Relaxed structures from a DFT study of an O vacancy in amorphous InGaZnO4 of low density (5.24 g/cm³)

They can include metastable forms and reference structures, such as a clean host or a free molecule. Learned potentials proposed many of the starting structures, and made any amorphous part.

A periodic cell (Ga24In24O95Zn24, charge +2), relaxed in r2SCAN:
167
Lattice="13.4954 0 0 0 13.4954 0 0 0 13.4954" pbc="T T T"
Zn 11.637 1.677 0.068
O 9.999 9.445 0.062
O 9.682 1.402 0.199
O 4.736 11.03 0.179
O 4.588 0.986 0.303
Ga 5.986 7.711 0.367
In 8.813 13.013 0.384
O 1.986 12.61 0.461
O 12.976 0.223 0.611
O 12.809 10.408 0.567
Ga 0.655 5.997 0.731
O 2.459 6.236 0.674
O 2.039 9.525 0.707
Zn 8.49 2.737 0.83
O 0.547 4.13 0.931
O 6.087 5.921 0.879
In 5.659 12.657 0.973
Ga 11.075 10.467 1.074
Zn 8.886 8.266 1.242
Zn 3.058 11.052 1.157
O 10.506 12.19 1.192
Zn 2.078 3.007 1.275
O 4.544 7.938 1.543
Zn 0.372 9.131 1.515
O 3.793 3.673 1.559
In 4.189 5.682 1.844
O 13.398 7.174 1.895
O 7.531 12.144 1.864
Zn 1.022 13.49 1.933
O 11.826 2.141 2.028
In 11.639 0.004 2.327
Zn 13.062 3.53 2.438
O 10.15 7.441 2.395
In 4.48 1.935 2.472
O 2.071 1.506 2.585
O 8.797 3.228 2.637
Zn 11.667 6.421 2.708
O 4.981 13.447 2.798
O 11.288 10.09 2.92
O 11.49 4.544 3.026
O 8.426 9.379 2.969
O 6.022 3.155 3.106
Ga 10.481 2.77 3.235
Zn 4.27 8.87 3.16
O 3.545 10.747 3.211
O 13.268 12.544 3.205
Ga 7.958 11.093 3.321
O 10.124 0.854 3.405
O 0.493 9.589 3.474
Ga 10.073 8.835 3.579
Ga 12.742 10.875 3.815
Ga 7.586 2.777 3.943
O 4.234 5.676 3.882
Zn 0.666 7.552 3.856
O 2.507 7.987 4.138
O 0.387 3.6 4.212
In 4.796 12.072 4.274
Zn 2.149 9.943 4.437
O 9.261 11.775 4.423
O 12.634 6.606 4.544
In 1.792 2.231 4.556
O 6.532 10.952 4.56
Ga 9.159 0.085 4.725
O 3.852 2.516 4.699
O 7.673 1.124 4.805
In 5.212 4.17 4.881
O 5.141 8.542 4.884
O 10.531 3.108 5.066
In 12.155 4.437 5.077
O 10.36 8.415 5.313
In 3.83 7.02 5.455
O 7.095 3.583 5.58
O 12.341 10.991 5.588
Ga 6.295 9.578 5.821
Zn 10.584 11.611 5.938
O 4.35 12.963 6.056
O 2.1 10.714 6.205
O 10.186 0.03 6.296
O 2.006 1.039 6.256
Zn 4.034 1.409 6.291
In 11.954 7.344 6.393
O 4.743 5.46 6.524
Zn 10.555 1.984 6.65
In 7.256 1.861 6.823
O 7.569 8.589 6.806
Ga 9.375 8.889 6.779
Zn 2.442 12.602 6.825
O 0.115 8.449 6.898
O 12.38 2.415 7.044
O 12.162 5.308 6.974
O 3.081 7.862 7.237
In 0.125 10.591 7.189
O 5.456 10.346 7.282
O 9.707 10.588 7.349
O 7.322 13.264 7.333
O 5.29 1.838 7.637
In 3.475 9.892 7.713
In 0.535 1.329 7.751
O 10.547 7.922 7.851
In 5.577 12.442 7.877
O 0.705 12.637 7.852
O 9.036 1.944 7.954
O 1.126 3.422 7.989
Ga 12.86 3.964 7.996
Ga 1.418 7.805 8.022
Zn 9.108 13.355 7.987
Ga 5.142 5.528 8.283
O 3.524 11.932 8.413
Zn 7.039 7.897 8.53
O 6.657 4.543 8.84
O 1.691 9.476 8.904
O 12.359 10.797 8.851
O 1.007 6.329 8.999
Ga 10.544 10.706 9.003
Zn 2.074 4.592 9.124
O 5.418 7.143 9.159
O 3.976 4.47 9.27
In 5.397 2.835 9.447
O 9.978 12.411 9.369
O 8.48 7.019 9.516
Ga 10.205 7.733 9.646
O 13.292 1.008 9.671
O 12.21 3.791 9.709
Zn 8.861 2.375 9.9
In 13.435 12.39 9.853
O 5.53 12.725 10.049
Ga 7.836 5.335 10.055
O 9.906 9.46 10.253
Ga 3.755 12.174 10.254
O 7.033 1.984 10.446
O 9.241 4.238 10.377
Zn 10.909 5.009 10.367
O 11.581 6.776 10.412
Ga 12.099 2.098 10.501
O 10.4 1.397 10.696
Ga 1.901 9.745 10.759
O 3.646 10.393 10.839
In 0.224 6.685 10.878
O 2.503 13.302 10.88
Zn 5.191 6.609 11.024
Ga 10.385 13.065 11.037
O 1.672 4.451 11.099
O 4.301 2.3 11.207
O 6.909 10.358 11.227
O 0.779 11.075 11.248
Zn 7.039 12.284 11.185
O 1.655 8.089 11.55
O 12.092 12.643 11.505
O 6.935 5.803 11.579
Ga 3.273 3.748 11.762
O 9.058 12.114 11.944
In 8.702 9.85 12.034
Zn 5.199 10.043 12.026
O 12.54 2.688 12.206
O 4.477 5.036 12.216
In 6.049 1.651 12.265
O 4.862 8.047 12.335
Ga 0.467 3.803 12.431
O 13.309 5.67 12.595
In 2.852 0.637 12.67
O 2.059 2.601 12.832
Ga 6.213 4.799 12.937
O 6.919 13.36 12.892
In 0.029 11.998 12.984
In 2.987 8.019 13.282
O 6.935 3.188 13.353
O 7.524 8.511 13.481

A periodic cell (Ga24In24O95Zn24, charge +2), relaxed in HSE06:
167
Lattice="13.4954 0 0 0 13.4954 0 0 0 13.4954" pbc="T T T"
Zn 11.635 1.694 0.063
O 9.992 9.445 0.061
O 9.677 1.399 0.215
O 4.741 11.062 0.197
O 4.611 0.993 0.311
Ga 5.981 7.697 0.374
In 8.813 13.015 0.372
O 12.794 10.413 0.54
O 1.964 12.614 0.459
O 12.948 0.209 0.599
Ga 0.672 5.982 0.726
O 2.471 6.239 0.693
O 2.056 9.51 0.734
Zn 8.505 2.761 0.836
O 0.564 4.119 0.921
O 6.074 5.91 0.884
In 5.673 12.678 0.972
Ga 11.067 10.47 1.069
Zn 8.884 8.258 1.242
Zn 3.055 11.058 1.15
O 10.484 12.184 1.209
Zn 2.098 2.988 1.272
Zn 0.364 9.146 1.5
O 3.793 3.67 1.609
O 4.551 7.928 1.551
In 4.194 5.676 1.862
O 13.406 7.166 1.876
O 7.532 12.156 1.856
Zn 0.998 13.49 1.929
O 11.83 2.14 2.024
In 11.62 0.008 2.312
Zn 13.081 3.515 2.437
O 10.141 7.429 2.403
In 4.503 1.942 2.492
O 2.044 1.5 2.599
O 8.817 3.243 2.647
Zn 11.67 6.421 2.692
O 4.984 13.453 2.799
O 11.285 10.075 2.909
O 11.519 4.545 3.015
O 8.435 9.388 2.967
O 6.029 3.161 3.125
Ga 10.5 2.779 3.24
Zn 4.267 8.868 3.163
O 3.55 10.752 3.232
O 13.233 12.54 3.188
Ga 7.952 11.097 3.311
O 10.15 0.868 3.424
O 0.483 9.597 3.465
Ga 10.07 8.824 3.578
Zn 0.667 7.557 3.83
Ga 12.726 10.874 3.806
O 4.231 5.67 3.892
Ga 7.602 2.82 3.952
O 0.398 3.584 4.219
O 2.504 7.99 4.151
In 4.801 12.08 4.266
Zn 2.14 9.946 4.43
O 9.236 11.797 4.417
O 12.638 6.617 4.548
O 6.516 10.936 4.54
In 1.807 2.227 4.559
Ga 9.158 0.103 4.72
O 3.856 2.517 4.704
O 7.698 1.168 4.81
In 5.208 4.175 4.894
O 5.156 8.504 4.87
O 10.575 3.126 5.064
In 12.182 4.458 5.055
O 10.358 8.402 5.31
In 3.826 7.018 5.456
O 7.096 3.615 5.579
O 12.323 10.999 5.575
Ga 6.288 9.556 5.8
Zn 10.557 11.61 5.93
O 4.345 12.955 6.047
O 2.064 10.714 6.207
O 10.172 0.029 6.293
O 2.003 1.048 6.265
Zn 4.036 1.403 6.302
In 11.954 7.334 6.395
O 4.73 5.466 6.526
Zn 10.559 1.984 6.639
In 7.253 1.885 6.815
O 7.564 8.59 6.802
Ga 9.371 8.862 6.773
Zn 2.432 12.599 6.829
O 12.193 5.299 6.954
O 0.075 8.458 6.955
O 12.378 2.381 7.078
O 3.048 7.876 7.215
O 5.425 10.326 7.244
In 0.094 10.602 7.172
O 9.711 10.558 7.34
O 7.289 13.286 7.314
O 5.301 1.925 7.606
In 3.446 9.893 7.691
In 0.542 1.33 7.765
O 10.529 7.881 7.843
In 5.587 12.392 7.844
O 0.689 12.637 7.85
O 9.024 1.953 7.941
O 1.112 3.42 8.004
Ga 12.847 3.945 7.989
Ga 1.408 7.816 8.045
Zn 9.079 13.367 7.97
Ga 5.133 5.513 8.283
O 3.531 11.915 8.402
Zn 7.032 7.877 8.522
O 12.334 10.813 8.832
O 6.654 4.553 8.856
O 1.71 9.474 8.925
Ga 10.52 10.709 8.998
Zn 2.064 4.591 9.143
O 1.014 6.361 9.054
O 5.411 7.127 9.155
O 3.975 4.453 9.261
In 5.412 2.838 9.446
O 9.925 12.4 9.364
O 8.475 7.02 9.521
Ga 10.196 7.732 9.642
O 13.304 0.995 9.68
O 12.184 3.776 9.694
In 13.405 12.382 9.833
Zn 8.868 2.391 9.894
O 5.571 12.668 9.991
Ga 7.834 5.341 10.066
O 9.901 9.457 10.249
Ga 3.792 12.168 10.237
O 7.039 1.984 10.442
O 9.239 4.253 10.392
Zn 10.921 5.003 10.395
O 11.565 6.789 10.436
Ga 12.108 2.091 10.495
O 10.41 1.389 10.687
Ga 1.91 9.772 10.771
In 0.192 6.752 10.897
O 3.651 10.407 10.864
O 2.601 13.326 10.893
Zn 5.19 6.609 11.029
Ga 10.373 13.06 11.018
O 1.698 4.393 11.104
O 4.35 2.304 11.206
O 0.8 11.126 11.235
Zn 7.052 12.276 11.175
O 6.917 10.353 11.268
O 12.074 12.619 11.48
O 6.932 5.808 11.587
O 1.62 8.134 11.586
Ga 3.295 3.717 11.76
In 8.705 9.841 12.039
O 9.068 12.112 11.952
Zn 5.198 10.043 12.052
O 12.553 2.691 12.195
O 4.482 5.017 12.217
In 6.076 1.661 12.265
Ga 0.493 3.787 12.426
O 4.846 8.041 12.352
O 13.353 5.667 12.578
In 2.88 0.613 12.696
O 2.09 2.571 12.843
Ga 6.212 4.8 12.938
O 6.922 13.365 12.881
In 0.007 12.006 12.967
O 6.951 3.197 13.345
In 2.984 8.012 13.297
O 7.52 8.486 13.483

A periodic cell (Ga24In24O95Zn24, charge +2), relaxed in r2SCAN:
167
Lattice="13.4954 0 0 0 13.4954 0 0 0 13.4954" pbc="T T T"
O 7.45 8.727 0.173
O 9.923 9.734 0.202
O 4.554 0.961 0.316
O 4.826 11.201 0.282
Ga 5.853 7.994 0.389
O 2.163 12.575 0.404
O 1.9 9.698 0.519
In 9.099 0.128 0.612
O 2.518 6.381 0.608
O 13.3 0.233 0.716
O 7.222 0.986 0.676
O 10.644 1.657 0.719
Ga 0.747 5.871 0.658
O 5.886 6.17 0.749
O 12.807 10.535 0.769
In 5.87 12.749 1.14
Zn 8.969 8.242 1.172
Ga 11.069 10.671 1.214
Zn 3.146 11.006 1.221
O 7.869 11.842 1.193
Zn 2.071 3.075 1.329
O 13.192 7.173 1.36
Zn 7.324 2.961 1.531
Zn 0.328 9.024 1.491
O 10.57 12.427 1.472
O 4.489 8.255 1.598
O 3.841 3.78 1.706
O 0.748 4.396 1.723
In 4.1 5.861 1.857
Zn 1.383 13.454 1.984
Ga 10.596 2.798 2.214
O 10.213 7.364 2.277
In 12.009 0.08 2.355
Zn 11.738 6.304 2.423
In 4.495 2.003 2.548
O 2.27 1.534 2.674
O 8.823 2.722 2.672
O 5.142 0.096 2.897
O 11.426 4.339 2.888
Ga 8.042 11.023 2.896
O 8.527 9.29 2.989
Zn 4.995 9.392 3.033
O 11.279 10.16 3.034
O 6.208 10.977 3.1
O 6.301 3.029 3.198
O 3.483 10.887 3.214
O 0.052 12.477 3.205
O 11.489 1.685 3.429
Zn 0.037 4.715 3.43
Ga 10.184 8.722 3.514
O 0.528 9.52 3.477
O 4.557 5.898 3.82
Ga 12.855 10.876 3.814
O 12.843 6.432 4.196
O 9.037 11.967 4.17
In 4.884 12.077 4.235
O 2.551 7.964 4.299
Ga 7.977 2.573 4.376
Zn 0.701 7.738 4.384
Zn 2.299 9.9 4.362
In 1.941 2.188 4.66
O 0.295 3.374 4.725
In 5.341 4.276 4.746
O 4.051 2.533 4.792
In 11.6 3.215 4.897
O 5.309 8.883 4.929
O 7.114 0.972 5.144
O 10.475 8.147 5.2
O 9.587 2.691 5.372
In 4.078 7.206 5.418
Ga 8.013 12.899 5.362
O 7.128 3.739 5.623
O 12.32 11.163 5.556
Zn 10.465 11.642 5.744
Zn 5.189 1.31 5.856
O 6.791 11.518 5.898
O 1.698 0.724 6.023
O 4.414 12.971 6.035
In 11.941 6.853 6.123
Ga 6.481 9.621 6.1
O 2.118 10.645 6.207
O 11.77 4.816 6.425
O 4.984 5.594 6.431
O 0.102 8.19 6.516
O 9.422 13.181 6.574
Ga 9.633 8.715 6.733
Zn 2.488 12.595 6.735
Zn 10.083 1.544 6.821
O 11.968 2.05 6.771
O 7.79 8.517 6.804
In 0.098 10.58 7.147
O 9.858 10.462 7.182
O 3.077 7.749 7.258
In 0.268 1.047 7.451
In 7.336 3.046 7.507
Ga 12.528 3.698 7.634
O 5.427 9.941 7.623
In 5.576 12.041 7.619
O 5.583 1.877 7.704
O 10.779 7.653 7.731
O 0.777 3.167 7.764
Ga 1.324 7.658 7.813
In 3.362 9.774 7.769
O 0.848 12.494 7.94
Ga 5.168 5.523 8.227
O 8.788 1.846 8.364
O 3.6 11.91 8.425
Zn 8.665 13.308 8.392
Zn 7.252 7.764 8.472
Zn 1.85 4.431 8.659
O 6.761 4.6 8.791
O 0.829 6.196 8.799
O 1.478 9.336 8.787
O 12.337 10.917 8.78
Ga 10.535 10.68 8.917
O 6.817 12.96 8.942
O 3.768 4.631 8.966
O 5.561 7.149 9.047
O 12.781 0.792 9.262
O 11.811 3.656 9.325
O 8.704 6.836 9.36
O 9.852 12.303 9.543
In 5.45 1.187 9.621
Ga 10.38 7.68 9.555
In 13.442 12.403 9.928
O 9.986 9.363 10.018
Ga 7.85 5.388 10.118
Ga 11.965 2.063 10.235
Ga 3.253 12.2 10.227
Zn 10.774 4.905 10.326
Zn 8.774 2.256 10.369
O 11.619 6.588 10.448
O 1.868 4.023 10.623
O 9.091 4.139 10.586
Ga 1.655 9.6 10.663
Ga 3.721 4.1 10.754
In 0.237 6.46 10.79
O 3.357 10.421 10.809
O 10.39 1.366 10.923
Zn 5.272 7.043 10.927
Zn 7.266 12.691 10.923
O 1.844 13.191 10.9
O 7.175 1.223 10.951
O 4.582 13.268 10.951
O 4.608 2.518 11.053
Ga 10.447 13.011 11.132
O 0.459 10.815 11.243
O 1.594 7.934 11.443
O 6.988 6.133 11.529
O 6.78 10.979 11.525
O 12.767 2.571 11.803
O 4.455 5.381 11.817
O 12.175 12.886 11.765
Ga 0.846 3.461 12.021
Zn 4.993 10.435 12.005
O 9.014 12.604 12.227
O 4.823 8.368 12.299
In 2.929 0.589 12.523
O 0.261 5.225 12.464
In 5.99 1.846 12.591
Ga 6.065 5.133 12.761
In 8.229 10.57 12.906
Zn 12.181 1.206 13.002
O 1.916 2.376 13.028
In 0.306 11.852 13.064
In 2.91 8.159 13.193
O 6.806 3.586 13.3

A periodic cell (Ga24In24O95Zn24, charge +2), relaxed in r2SCAN:
167
Lattice="13.4954 0 0 0 13.4954 0 0 0 13.4954" pbc="T T T"
O 7.566 8.457 0.038
O 9.998 9.455 0.118
O 4.526 11.236 0.069
O 4.439 0.823 0.161
In 8.986 13.136 0.216
Ga 5.963 7.777 0.357
O 7.161 0.636 0.471
O 1.626 12.72 0.463
O 1.93 9.71 0.605
O 12.764 10.184 0.568
O 9.908 1.498 0.686
O 2.485 6.364 0.746
Ga 0.72 5.887 0.789
O 5.985 5.967 0.77
O 7.867 11.438 0.777
O 10.839 12.312 0.822
Zn 8.173 2.453 0.979
In 5.863 12.459 1.026
Ga 11.075 10.505 1.096
Zn 8.98 8.132 1.23
Zn 2.025 3.082 1.291
Zn 2.99 11.169 1.286
O 3.806 3.675 1.371
O 0.494 4.188 1.364
O 12.692 1.383 1.549
O 4.588 8.133 1.55
Zn 0.406 9.037 1.593
In 4.169 5.675 1.802
O 13.365 7.103 1.882
Zn 0.83 0.223 1.983
In 4.373 1.806 2.122
In 11.28 0.04 2.42
O 10.24 7.334 2.414
Zn 12.891 3.082 2.451
Ga 8.011 10.972 2.625
O 5.136 0.003 2.71
O 2.188 1.53 2.67
Zn 11.698 6.193 2.672
O 6.164 10.962 2.745
O 8.398 3.029 2.804
O 11.333 4.203 2.972
O 8.494 9.271 3.001
Zn 4.904 9.39 2.95
O 11.21 10.185 2.956
O 13.048 12.551 3.014
O 3.481 10.884 3.241
O 5.613 2.932 3.313
O 9.118 12.296 3.314
O 0.449 9.583 3.515
Ga 10.011 3.037 3.614
Ga 10.155 8.761 3.574
O 10.367 1.195 3.828
O 4.27 5.791 3.81
Ga 12.737 10.918 3.803
Zn 0.57 7.476 3.921
Ga 7.169 2.463 4.075
In 5.071 12.097 4.189
O 0.088 3.13 4.283
O 2.329 7.917 4.299
Zn 2.248 9.862 4.393
O 12.559 6.398 4.515
Ga 8.996 0.082 4.595
In 1.842 2.227 4.651
O 5.196 8.744 4.805
In 5.067 4.273 4.901
O 7.461 0.921 4.962
In 12.129 4.312 5.112
O 10.491 8.416 5.319
O 3.604 2.911 5.38
O 10.204 3.445 5.396
In 3.904 7.168 5.362
O 7.023 3.71 5.473
O 6.592 11.278 5.546
O 12.466 11.159 5.612
Ga 6.39 9.481 5.945
O 4.439 13.008 5.979
O 1.993 0.865 6.22
O 2.234 10.617 6.255
Zn 10.895 11.856 6.309
O 9.836 13.432 6.294
Zn 4.194 1.41 6.352
In 11.958 7.244 6.412
O 4.932 5.679 6.474
Zn 10.36 1.94 6.653
O 0.124 8.387 6.813
O 7.738 8.493 6.756
Ga 9.506 8.922 6.787
Zn 2.575 12.525 6.77
O 12.121 5.231 6.986
O 12.204 2.235 7.057
In 0.248 10.534 7.206
O 3.116 7.763 7.257
O 9.765 10.649 7.329
In 7.296 3.033 7.35
In 5.784 12.012 7.364
In 0.494 1.207 7.633
O 5.538 1.881 7.668
O 5.592 9.822 7.653
O 1.005 3.34 7.763
In 3.53 9.763 7.839
Ga 12.738 3.811 7.943
Ga 1.42 7.71 7.931
O 10.666 7.993 7.909
O 0.887 12.552 7.912
O 8.905 1.961 8.098
Zn 8.852 13.422 8.067
Ga 5.162 5.519 8.261
O 3.834 11.914 8.367
Zn 7.003 8.042 8.508
O 6.816 4.628 8.65
O 7.079 12.906 8.678
O 12.393 10.913 8.77
Zn 1.935 4.562 8.858
O 1.662 9.38 8.855
O 0.927 6.304 8.986
Ga 10.586 10.754 9.026
O 3.848 4.584 9.12
O 5.492 7.106 9.161
O 10.156 12.548 9.258
In 5.642 1.13 9.533
O 8.524 7.113 9.463
O 13.252 0.986 9.579
O 12.153 3.776 9.666
Ga 10.215 7.863 9.714
In 0.113 12.406 9.898
Ga 7.87 5.45 9.989
Zn 8.892 2.318 10.174
Ga 3.667 12.129 10.217
O 9.203 4.232 10.303
Zn 10.877 5.03 10.317
O 9.928 9.588 10.295
Ga 12.141 2.098 10.467
O 11.551 6.79 10.5
Zn 7.196 12.329 10.607
Ga 1.91 9.585 10.7
O 3.619 10.321 10.688
O 7.31 1.358 10.779
O 1.858 3.984 10.793
O 5.207 12.987 10.787
O 2.234 13.121 10.791
O 10.481 1.406 10.9
Ga 3.722 3.897 10.866
In 0.186 6.682 10.889
O 4.488 2.222 11.011
Zn 5.249 6.779 11.023
Ga 10.549 13.042 10.984
O 0.687 10.813 11.155
O 6.862 10.545 11.264
O 7.021 5.913 11.53
O 1.688 7.993 11.577
O 12.256 12.678 11.613
O 9.015 12.327 11.775
O 4.541 5.103 11.955
Zn 5.127 10.207 12.013
O 12.593 2.752 12.132
Ga 0.739 3.611 12.205
O 4.853 8.183 12.336
In 8.49 10.114 12.401
In 2.706 0.576 12.547
In 5.996 1.612 12.451
O 0.196 5.438 12.527
Ga 6.21 4.871 12.807
In 0.13 11.607 12.948
O 1.717 2.296 13.05
O 6.931 3.287 13.256
In 3.001 8.154 13.372
Zn 11.609 1.902 13.464

A periodic cell (Ga24In24O95Zn24, charge +2), relaxed in r2SCAN:
167
Lattice="13.4954 0 0 0 13.4954 0 0 0 13.4954" pbc="T T T"
O 4.406 0.887 0.133
O 10.023 9.539 0.064
O 4.685 11.221 0.184
Ga 6.023 7.828 0.344
In 9.05 13.201 0.274
O 1.7 12.765 0.448
O 7.168 0.656 0.462
O 9.912 1.605 0.624
O 1.965 9.806 0.601
O 12.787 10.241 0.56
Ga 0.774 5.934 0.798
O 6.019 6.01 0.754
O 2.53 6.433 0.762
Zn 8.178 2.512 0.926
O 10.878 12.387 0.961
Ga 11.091 10.562 1.076
Zn 9 8.23 1.187
In 6.023 12.418 1.176
Zn 2.064 3.181 1.278
O 3.862 3.715 1.298
Zn 3.096 11.215 1.332
O 8.055 11.682 1.262
O 12.77 1.427 1.532
O 0.583 4.312 1.566
O 4.658 8.18 1.56
Zn 0.428 9.087 1.574
In 4.212 5.703 1.797
O 13.381 7.156 1.854
Zn 0.945 0.256 1.967
In 4.347 1.805 2.073
O 10.283 7.33 2.316
In 11.491 0.086 2.5
Zn 12.93 3.115 2.463
Zn 11.718 6.172 2.628
O 2.2 1.612 2.678
O 4.978 13.442 2.675
O 8.345 3.043 2.776
O 11.311 4.168 2.95
O 11.248 10.141 2.912
O 6.229 10.947 2.94
O 8.518 9.176 3.013
Zn 4.937 9.408 3.001
Ga 8.09 10.933 2.966
O 13.196 12.547 3.052
O 5.555 2.913 3.301
O 3.514 10.887 3.287
Ga 10.205 8.701 3.539
O 0.47 9.574 3.507
Ga 9.97 2.999 3.56
O 10.209 1.103 3.691
O 4.301 5.762 3.808
Ga 12.753 10.898 3.789
Zn 0.581 7.453 3.862
Ga 7.114 2.363 3.992
O 9.281 11.828 4.128
O 0.016 3.02 4.331
O 2.333 7.893 4.275
In 5.096 12.16 4.264
Zn 2.263 9.846 4.384
O 12.567 6.364 4.479
O 7.276 0.657 4.556
Ga 8.945 0.052 4.656
In 1.844 2.259 4.674
In 5.091 4.242 4.908
O 5.166 8.729 4.852
In 12.085 4.281 5.095
O 10.189 3.349 5.348
O 10.479 8.364 5.302
O 3.585 2.948 5.443
In 3.892 7.129 5.351
O 7.016 3.524 5.465
O 12.313 11.148 5.556
O 6.552 11.263 5.655
Zn 10.484 11.64 5.854
Ga 6.354 9.461 5.995
O 4.423 13.021 6.058
O 1.985 0.873 6.237
O 2.167 10.612 6.248
O 9.77 13.492 6.338
Zn 4.15 1.426 6.408
In 11.97 7.231 6.378
O 4.994 5.675 6.461
Zn 10.337 1.917 6.693
O 0.089 8.412 6.83
O 7.702 8.437 6.761
Ga 9.472 8.843 6.774
Zn 2.542 12.513 6.786
O 12.068 5.22 6.959
O 12.168 2.246 7.087
In 0.126 10.581 7.133
O 3.067 7.711 7.229
O 9.711 10.585 7.295
In 7.274 3.063 7.409
In 5.741 11.969 7.459
In 0.452 1.206 7.616
O 5.517 1.914 7.699
O 0.979 3.354 7.737
O 5.559 9.767 7.713
In 3.482 9.725 7.78
Ga 12.717 3.829 7.939
Ga 1.381 7.716 7.944
O 10.66 7.953 7.893
O 0.825 12.546 7.883
O 8.873 1.977 8.146
Zn 8.842 13.413 8.095
Ga 5.148 5.542 8.258
O 3.775 11.853 8.4
Zn 6.965 8.051 8.527
O 6.808 4.663 8.671
O 7.055 12.923 8.703
Zn 1.921 4.57 8.827
O 12.394 10.84 8.813
O 1.704 9.337 8.891
Ga 10.581 10.766 8.945
O 0.888 6.302 8.995
O 3.832 4.594 9.09
O 5.453 7.12 9.171
O 10.098 12.509 9.31
In 5.622 1.118 9.542
O 8.514 7.128 9.478
O 13.246 0.976 9.573
O 12.143 3.781 9.668
Ga 10.227 7.834 9.691
In 0.102 12.384 9.891
Ga 7.868 5.464 10.014
Zn 8.879 2.295 10.211
Ga 3.628 12.112 10.249
O 9.182 4.222 10.337
O 9.914 9.578 10.26
Zn 10.864 5.013 10.351
Ga 12.131 2.09 10.45
O 11.543 6.779 10.524
Ga 1.941 9.56 10.722
Zn 7.218 12.451 10.683
O 7.317 1.254 10.809
Ga 3.73 3.921 10.839
O 1.864 3.978 10.755
O 3.618 10.348 10.831
O 5.155 12.999 10.798
O 2.198 13.137 10.789
O 10.484 1.382 10.891
In 0.193 6.686 10.916
O 4.497 2.25 11
Zn 5.23 6.815 11.034
Ga 10.581 13.017 11.014
O 0.706 10.796 11.136
O 6.914 10.638 11.277
O 7.009 5.953 11.534
O 1.687 7.987 11.631
O 12.289 12.664 11.631
O 4.529 5.131 11.937
O 9.087 12.299 11.878
O 12.596 2.766 12.108
In 8.662 10.028 12.12
Zn 5.2 10.26 12.06
Ga 0.743 3.616 12.152
O 4.883 8.224 12.346
In 2.704 0.648 12.505
In 5.984 1.605 12.464
O 0.227 5.423 12.557
Ga 6.193 4.897 12.798
In 0.255 11.598 12.945
O 1.691 2.345 13.074
O 6.936 3.309 13.192
In 3.051 8.23 13.408
O 7.608 8.534 13.445
Zn 11.634 1.934 13.465
